Relaxed point defects in AgCsPt3Se4 (P6/mmm)

Each is one defect in a periodic cell, named by the atoms that it adds and removes. Nearby atoms may have rearranged, and its site needn't be the most stable one. Unless it was free, the lattice is the bulk crystal's, which may come from another functional.

One Ag vacancy (Ag7Cs8Pt24Se32), relaxed in r2SCAN+rVV10:
71
Lattice="6.1651 10.6783 0 6.1651 -10.6783 0 0 0 -14.2937" pbc="T T T"
Se 6.165 -7.109 -12.605
Se 6.165 -3.559 -12.578
Se 3.091 -1.785 -12.605
Se 9.239 -1.785 -12.605
Se 3.091 1.785 -12.605
Se 9.239 1.785 -12.605
Se 6.165 3.559 -12.578
Se 6.165 7.109 -12.605
Cs 0 0 -11.209
Cs 3.083 -5.339 -10.719
Cs 6.165 0 -10.719
Cs 3.083 5.339 -10.719
Se 6.165 -7.124 -8.85
Se 3.078 -1.777 -8.85
Se 9.252 -1.777 -8.85
Se 3.078 1.777 -8.85
Se 9.252 1.777 -8.85
Se 6.165 7.124 -8.85
Se 6.165 -3.559 -8.846
Se 6.165 3.559 -8.846
Pt 4.615 -7.994 -7.147
Ag 3.083 -5.339 -7.147
Pt 6.165 -5.343 -7.147
Pt 1.55 -2.685 -7.147
Pt 4.62 -2.668 -7.147
Pt 7.71 -2.668 -7.147
Ag 0 0 -7.147
Pt 3.1 0 -7.147
Ag 6.165 0 -7.147
Pt 9.23 0 -7.147
Pt 1.55 2.685 -7.147
Pt 4.62 2.668 -7.147
Pt 7.71 2.668 -7.147
Ag 3.083 5.339 -7.147
Pt 6.165 5.343 -7.147
Pt 4.615 7.994 -7.147
Se 6.165 -7.124 -5.443
Se 6.165 -3.559 -5.447
Se 3.078 -1.777 -5.443
Se 9.252 -1.777 -5.443
Se 3.078 1.777 -5.443
Se 9.252 1.777 -5.443
Se 6.165 3.559 -5.447
Se 6.165 7.124 -5.443
Cs 3.083 -5.339 -3.575
Cs 6.165 0 -3.575
Cs 3.083 5.339 -3.575
Cs 0 0 -3.085
Se 6.165 -7.109 -1.689
Se 6.165 -3.559 -1.716
Se 3.091 -1.785 -1.689
Se 9.239 -1.785 -1.689
Se 3.091 1.785 -1.689
Se 9.239 1.785 -1.689
Se 6.165 3.559 -1.716
Se 6.165 7.109 -1.689
Pt 4.543 -7.868 0
Ag 3.083 -5.339 0
Pt 6.165 -5.326 0
Pt 1.622 -2.81 0
Pt 4.635 -2.676 0
Pt 7.695 -2.676 0
Pt 3.245 0 0
Ag 6.165 0 0
Pt 9.085 0 0
Pt 4.635 2.676 0
Pt 7.695 2.676 0
Pt 1.622 2.81 0
Ag 3.083 5.339 0
Pt 6.165 5.326 0
Pt 4.543 7.868 0
